Relaxed structures: Fm-3m ThP(100) on Fm-3m PaAs(100)

1 cell of ThP(100) on 1 of PaAs(100), with [01-1] along [011]; the film is strained by −1.5% and −1.5% in the plane and +0.5% along its normal. The learned potential PET-MAD placed the film on the substrate, for up to three pairs of terminations. DFT then relaxed up to 6 Å on each side of the interface, with the rest of the substrate held and the rest of the film rigid, and the same atoms of each slab alone.

The interface (4 As, 4 P, 4 Pa and 4 Th atoms), relaxed in r2SCAN+rVV10:
16
Lattice="4.0782 0 0 0 4.0782 0 0 0 33.6" pbc="T T F"
As 0.005 4.049 6.54
Pa 2.049 2.017 6.91
Pa 0.011 0 9.54
As 2.045 2.04 9.649
As 0.01 0.021 12.452
Pa 2.047 2.061 12.468
As 2.049 2.069 15.334
Pa 0.008 0.031 15.369
P 0.009 0.044 18.205
Th 2.048 2.084 18.291
Th 0.007 0.048 21.175
P 2.046 2.087 21.173
P 0.009 0.051 24.088
Th 2.049 2.091 24.077
Th 0.012 0.047 26.884
P 2.053 2.086 27.088

The strained slab of Fm-3m ThP(100) alone (4 P and 4 Th atoms), relaxed in r2SCAN+rVV10:
8
Lattice="4.0782 0 0 0 4.0782 0 0 0 22.4" pbc="T T F"
P 0.018 0.063 6.71
Th 2.057 2.102 6.957
P 2.054 2.104 9.74
Th 0.016 0.064 9.77
P 0.014 0.065 12.662
Th 2.053 2.104 12.652
Th 0.016 0.061 15.459
P 2.057 2.1 15.663
